Relaxed structures from a DFT study of the etch step (*Si)(*SiF)2SiF + H2O(g) → (*Si)(*SiF)SiF(OH) + *SiHF (H2O breaking the Si-Si chain bond) on Si(110), with one F on each top Si atom

They can include metastable forms, forms that only their symmetry keeps from distorting, and reference structures, such as a clean host or a free molecule. Many lattices were held, and may come from another functional. Learned potentials proposed many of the starting structures, and made any amorphous part.

A slab (12 F, 14 H, 1 O and 60 Si atoms), relaxed in r2SCAN+rVV10 with the first 24 atoms held:
87
Lattice="11.531 0 0 0 10.8715 0 0 0 25" pbc="T T F"
H 0 0.874 6
H 3.844 0.874 6
H 7.687 0.874 6
H 1.922 3.203 6
H 5.766 3.203 6
H 9.609 3.203 6
H 0 6.309 6
H 3.844 6.309 6
H 7.687 6.309 6
H 1.922 8.639 6
H 5.766 8.639 6
H 9.609 8.639 6
Si 0 0 7.214
Si 3.844 0 7.214
Si 7.687 0 7.214
Si 1.922 4.077 7.214
Si 5.766 4.077 7.214
Si 9.609 4.077 7.214
Si 0 5.436 7.214
Si 3.844 5.436 7.214
Si 7.687 5.436 7.214
Si 1.922 9.513 7.214
Si 5.766 9.513 7.214
Si 9.609 9.513 7.214
Si 0 1.357 9.126
Si 3.844 1.357 9.129
Si 7.687 1.357 9.129
Si 1.922 2.714 9.126
Si 5.765 2.714 9.122
Si 9.609 2.714 9.126
Si 0 6.797 9.127
Si 3.843 6.8 9.12
Si 7.688 6.799 9.122
Si 1.922 8.157 9.129
Si 5.766 8.156 9.127
Si 9.609 8.157 9.129
Si 1.925 4.077 11.039
Si 5.765 4.078 11.031
Si 9.607 4.078 11.039
Si 0.001 5.428 11.038
Si 3.846 5.431 11.025
Si 7.684 5.431 11.03
Si 5.765 9.517 11.045
Si 9.605 9.516 11.048
Si 0.001 10.865 11.041
Si 3.847 0.005 11.055
Si 7.683 0.005 11.055
Si 1.926 9.514 11.051
Si 0.003 1.363 12.948
Si 3.847 6.771 12.947
Si 7.681 6.783 12.948
Si 3.863 1.372 12.974
Si 7.665 1.376 12.971
Si 1.928 2.722 12.96
Si 9.606 2.716 12.954
Si 5.763 2.781 12.982
Si 0.001 6.779 12.958
Si 1.925 8.142 12.964
Si 9.609 8.142 12.957
Si 5.761 8.15 12.957
Si 1.923 4.079 14.888
Si 9.607 4.078 14.874
Si -0.001 5.419 14.885
Si 3.833 5.438 14.894
Si 7.698 5.435 14.88
Si 1.915 9.521 14.877
Si 5.768 9.513 14.883
Si 9.614 9.519 14.866
Si 3.843 10.857 14.888
Si 7.691 10.859 14.881
Si 11.529 10.869 14.862
Si 5.765 4.111 14.968
F 5.802 2.909 16.035
F 3.746 6.507 16.094
F 7.803 6.451 16.13
F 3.822 0.895 16.211
F 7.727 0.885 16.212
F 11.519 0.94 16.165
F 1.922 3.121 16.178
F 9.586 3.138 16.18
F 11.52 6.373 16.178
F 1.888 8.612 16.201
F 5.783 8.554 16.181
F 9.627 8.605 16.188
O 5.651 5.119 17.38
H 5.856 6.052 17.515
H 6.237 4.63 17.968

A slab (12 F, 14 H, 1 O and 60 Si atoms), relaxed in r2SCAN+rVV10 with the first 24 atoms held:
87
Lattice="11.531 0 0 0 10.8715 0 0 0 25" pbc="T T F"
H 0 0.874 6
H 3.844 0.874 6
H 7.687 0.874 6
H 1.922 3.203 6
H 5.766 3.203 6
H 9.609 3.203 6
H 0 6.309 6
H 3.844 6.309 6
H 7.687 6.309 6
H 1.922 8.639 6
H 5.766 8.639 6
H 9.609 8.639 6
Si 0 0 7.214
Si 3.844 0 7.214
Si 7.687 0 7.214
Si 1.922 4.077 7.214
Si 5.766 4.077 7.214
Si 9.609 4.077 7.214
Si 0 5.436 7.214
Si 3.844 5.436 7.214
Si 7.687 5.436 7.214
Si 1.922 9.513 7.214
Si 5.766 9.513 7.214
Si 9.609 9.513 7.214
Si 0.016 1.376 9.112
Si 3.846 1.358 9.143
Si 7.679 1.363 9.121
Si 1.933 2.726 9.126
Si 5.766 2.728 9.143
Si 9.607 2.709 9.119
Si 3.844 6.786 9.134
Si 7.679 6.794 9.124
Si 11.529 6.79 9.124
Si 1.921 8.143 9.117
Si 9.608 8.15 9.12
Si 5.758 8.154 9.127
Si 0.025 0.022 11.02
Si 9.597 4.072 11.029
Si 7.69 5.443 11.047
Si 11.521 5.413 11.031
Si 1.92 9.495 11.029
Si 5.747 9.521 11.039
Si 9.633 9.572 10.987
Si 7.676 10.87 11.031
Si 1.922 4.067 11.057
Si 5.766 4.066 11.091
Si 3.848 5.417 11.052
Si 3.821 10.866 11.07
Si 9.583 2.706 12.94
Si 11.516 6.781 12.932
Si 7.787 6.934 12.867
Si 1.931 8.085 12.911
Si 5.778 8.158 12.947
Si 9.682 8.264 12.902
Si 3.804 1.299 13.037
Si 7.659 1.344 12.955
Si 11.518 1.356 12.955
Si 1.912 2.718 12.987
Si 5.718 2.674 13.001
Si 3.88 6.746 12.985
H 6.464 5.023 14.291
Si 7.792 5.583 14.748
Si 9.568 4.078 14.845
Si 1.846 9.41 14.823
Si 1.865 4.106 14.901
Si 3.816 5.415 14.946
Si 11.474 5.433 14.864
Si 5.741 9.489 14.887
Si 9.59 9.551 14.88
Si 3.754 10.723 14.945
Si 7.642 10.857 14.875
Si 11.527 10.854 14.87
Si 5.441 3.707 15.123
F 4.569 2.549 15.845
F 7.585 6.432 16.075
F 1.791 8.458 16.117
F 9.579 8.54 16.128
F 0.065 0.927 16.167
F 7.589 0.959 16.169
F 1.807 3.17 16.205
F 9.534 3.15 16.155
O 6.717 3.794 16.171
F 3.821 6.412 16.203
F 11.433 6.361 16.173
F 5.783 8.542 16.182
F 3.582 0.425 16.433
H 6.828 3.064 16.793

A slab (12 F, 14 H, 1 O and 60 Si atoms), relaxed in r2SCAN+rVV10 with the first 24 atoms held:
87
Lattice="11.531 0 0 0 10.8715 0 0 0 25" pbc="T T F"
H 0 0.874 6
H 3.844 0.874 6
H 7.687 0.874 6
H 1.922 3.203 6
H 5.766 3.203 6
H 9.609 3.203 6
H 0 6.309 6
H 3.844 6.309 6
H 7.687 6.309 6
H 1.922 8.639 6
H 5.766 8.639 6
H 9.609 8.639 6
Si 0 0 7.214
Si 3.844 0 7.214
Si 7.687 0 7.214
Si 1.922 4.077 7.214
Si 5.766 4.077 7.214
Si 9.609 4.077 7.214
Si 0 5.436 7.214
Si 3.844 5.436 7.214
Si 7.687 5.436 7.214
Si 1.922 9.513 7.214
Si 5.766 9.513 7.214
Si 9.609 9.513 7.214
Si -0.001 1.355 9.129
Si 3.844 1.357 9.128
Si 7.687 1.357 9.127
Si 1.921 2.715 9.128
Si 5.765 2.714 9.12
Si 9.61 2.714 9.123
Si 0 6.798 9.125
Si 3.844 6.799 9.124
Si 7.688 6.799 9.123
Si 1.922 8.156 9.126
Si 5.766 8.156 9.129
Si 9.609 8.157 9.13
Si 1.923 4.085 11.038
Si 5.768 4.083 11.025
Si 9.606 4.082 11.03
Si 3.847 5.436 11.038
Si 7.687 5.437 11.034
Si 11.529 5.434 11.038
Si 1.924 9.519 11.041
Si 3.849 10.87 11.049
Si 7.687 10.869 11.045
Si 11.527 10.867 11.049
Si 5.769 9.508 11.055
Si 9.605 9.507 11.057
Si 5.77 2.745 12.948
Si 9.605 2.732 12.949
Si 1.924 8.149 12.948
Si 0 1.369 12.958
Si 3.85 1.371 12.961
Si 7.683 1.365 12.958
Si 1.924 2.731 12.958
Si 7.686 6.734 12.987
Si 3.852 6.792 12.958
Si 11.528 6.795 12.953
Si 5.786 8.142 12.974
Si 9.589 8.137 12.974
Si 7.689 0.002 14.883
Si 1.921 4.092 14.883
Si 5.753 4.077 14.896
Si 9.619 4.079 14.881
Si -0.001 5.434 14.873
Si 3.843 5.435 14.886
Si 1.922 9.514 14.861
Si 5.765 9.528 14.889
Si 9.612 9.527 14.883
Si 0.006 10.865 14.869
Si 3.838 10.864 14.874
Si 7.686 5.404 14.973
F 7.724 6.604 16.043
F 5.662 3.007 16.094
F 9.719 3.062 16.132
F 0.022 0.91 16.188
F 3.805 0.903 16.196
F 7.701 0.96 16.181
F 1.915 3.142 16.179
F 3.841 6.394 16.175
F 11.51 6.375 16.178
F 1.918 8.575 16.165
F 5.744 8.617 16.211
F 9.644 8.629 16.215
O 7.574 4.409 17.381
H 7.81 3.484 17.526
H 8.141 4.928 17.962

A slab (12 F, 14 H, 1 O and 60 Si atoms), relaxed in r2SCAN+rVV10 with the first 24 atoms held:
87
Lattice="11.531 0 0 0 10.8715 0 0 0 25" pbc="T T F"
H 0 0.874 6
H 3.844 0.874 6
H 7.687 0.874 6
H 1.922 3.203 6
H 5.766 3.203 6
H 9.609 3.203 6
H 0 6.309 6
H 3.844 6.309 6
H 7.687 6.309 6
H 1.922 8.639 6
H 5.766 8.639 6
H 9.609 8.639 6
Si 0 0 7.214
Si 3.844 0 7.214
Si 7.687 0 7.214
Si 1.922 4.077 7.214
Si 5.766 4.077 7.214
Si 9.609 4.077 7.214
Si 0 5.436 7.214
Si 3.844 5.436 7.214
Si 7.687 5.436 7.214
Si 1.922 9.513 7.214
Si 5.766 9.513 7.214
Si 9.609 9.513 7.214
Si 0.017 1.376 9.112
Si 3.846 1.358 9.143
Si 7.68 1.363 9.121
Si 1.934 2.727 9.127
Si 5.767 2.728 9.144
Si 9.608 2.709 9.118
Si 3.844 6.786 9.134
Si 7.679 6.794 9.124
Si 11.529 6.789 9.124
Si 1.921 8.142 9.116
Si 9.608 8.149 9.12
Si 5.758 8.154 9.127
Si 0.027 0.022 11.019
Si 9.597 4.072 11.027
Si 7.69 5.444 11.048
Si 11.522 5.413 11.032
Si 1.921 9.494 11.028
Si 5.748 9.52 11.04
Si 9.635 9.573 10.986
Si 7.676 10.87 11.03
Si 1.923 4.068 11.059
Si 5.765 4.066 11.091
Si 3.849 5.418 11.053
Si 3.822 10.866 11.071
Si 9.583 2.705 12.936
Si 11.517 6.783 12.931
Si 7.79 6.935 12.867
Si 1.934 8.084 12.909
Si 5.781 8.158 12.949
Si 9.684 8.267 12.903
Si 3.804 1.297 13.039
Si 7.659 1.345 12.952
Si 11.519 1.357 12.954
Si 1.914 2.719 12.99
Si 5.717 2.674 13.001
Si 3.883 6.745 12.987
H 6.463 5.023 14.282
Si 7.789 5.579 14.745
Si 9.568 4.078 14.839
Si 1.845 9.407 14.821
Si 1.866 4.109 14.904
Si 11.474 5.435 14.862
Si 5.743 9.49 14.89
Si 9.591 9.555 14.882
Si 3.753 10.72 14.95
Si 7.642 10.861 14.873
Si 11.529 10.856 14.869
Si 3.82 5.415 14.95
Si 5.441 3.702 15.123
F 4.571 2.542 15.844
F 9.533 3.15 16.149
F 7.584 6.426 16.073
F 1.78 8.451 16.11
F 9.579 8.544 16.129
F 0.072 0.929 16.165
F 7.586 0.971 16.163
F 1.805 3.174 16.208
O 6.717 3.796 16.171
F 3.831 6.414 16.205
F 11.426 6.358 16.174
F 5.789 8.543 16.184
F 3.577 0.422 16.438
H 6.878 3.035 16.743

A slab (12 F, 14 H, 1 O and 60 Si atoms), relaxed in r2SCAN+rVV10 with the first 24 atoms held:
87
Lattice="11.531 0 0 0 10.8715 0 0 0 25" pbc="T T F"
H 0 0.874 6
H 3.844 0.874 6
H 7.687 0.874 6
H 1.922 3.203 6
H 5.766 3.203 6
H 9.609 3.203 6
H 0 6.31 6
H 3.844 6.31 6
H 7.687 6.31 6
H 1.922 8.639 6
H 5.766 8.639 6
H 9.609 8.639 6
Si 0 0 7.214
Si 3.844 0 7.214
Si 7.687 0 7.214
Si 1.922 4.077 7.214
Si 5.766 4.077 7.214
Si 9.609 4.077 7.214
Si 0 5.436 7.214
Si 3.844 5.436 7.214
Si 7.687 5.436 7.214
Si 1.922 9.513 7.214
Si 5.766 9.513 7.214
Si 9.609 9.513 7.214
Si 3.852 1.363 9.122
Si 7.685 1.358 9.143
Si 11.514 1.376 9.112
Si 1.924 2.709 9.119
Si 5.765 2.728 9.144
Si 9.597 2.727 9.127
Si 0.002 6.789 9.125
Si 3.851 6.794 9.124
Si 7.687 6.786 9.135
Si 1.922 8.15 9.12
Si 9.61 8.142 9.116
Si 5.773 8.154 9.127
Si 11.505 0.022 11.02
Si 1.934 4.072 11.029
Si 0.009 5.413 11.032
Si 3.84 5.445 11.048
Si 5.784 9.521 11.041
Si 9.611 9.494 11.029
Si 1.897 9.572 10.988
Si 3.855 10.869 11.031
Si 5.764 4.066 11.091
Si 9.607 4.068 11.059
Si 7.681 5.418 11.054
Si 7.71 10.865 11.07
Si 1.948 2.706 12.94
Si 0.015 6.782 12.933
Si 3.742 6.936 12.868
Si 9.6 8.084 12.91
Si 1.849 8.267 12.905
Si 3.871 1.343 12.955
Si 7.728 1.298 13.037
Si 0.013 1.356 12.956
Si 5.813 2.673 13
Si 9.618 2.719 12.991
Si 7.649 6.746 12.987
Si 5.752 8.159 12.95
H 5.063 5.012 14.272
Si 3.745 5.578 14.745
Si 1.963 4.08 14.844
Si 9.688 9.408 14.822
Si 9.662 4.108 14.905
Si 0.055 5.434 14.865
Si 7.709 5.416 14.949
Si 5.792 9.491 14.892
Si 1.943 9.554 14.884
Si 7.78 10.723 14.946
Si 0.005 10.855 14.872
Si 3.891 10.86 14.878
Si 6.088 3.703 15.12
F 6.957 2.541 15.84
F 3.962 6.433 16.066
F 1.952 8.542 16.131
F 9.745 8.457 16.116
F 11.463 0.928 16.167
F 3.946 0.968 16.168
F 2 3.152 16.155
F 9.721 3.174 16.21
O 4.816 3.8 16.171
F 0.101 6.36 16.175
F 7.698 6.412 16.206
F 5.751 8.549 16.19
F 7.959 0.426 16.433
H 4.661 3.046 16.754
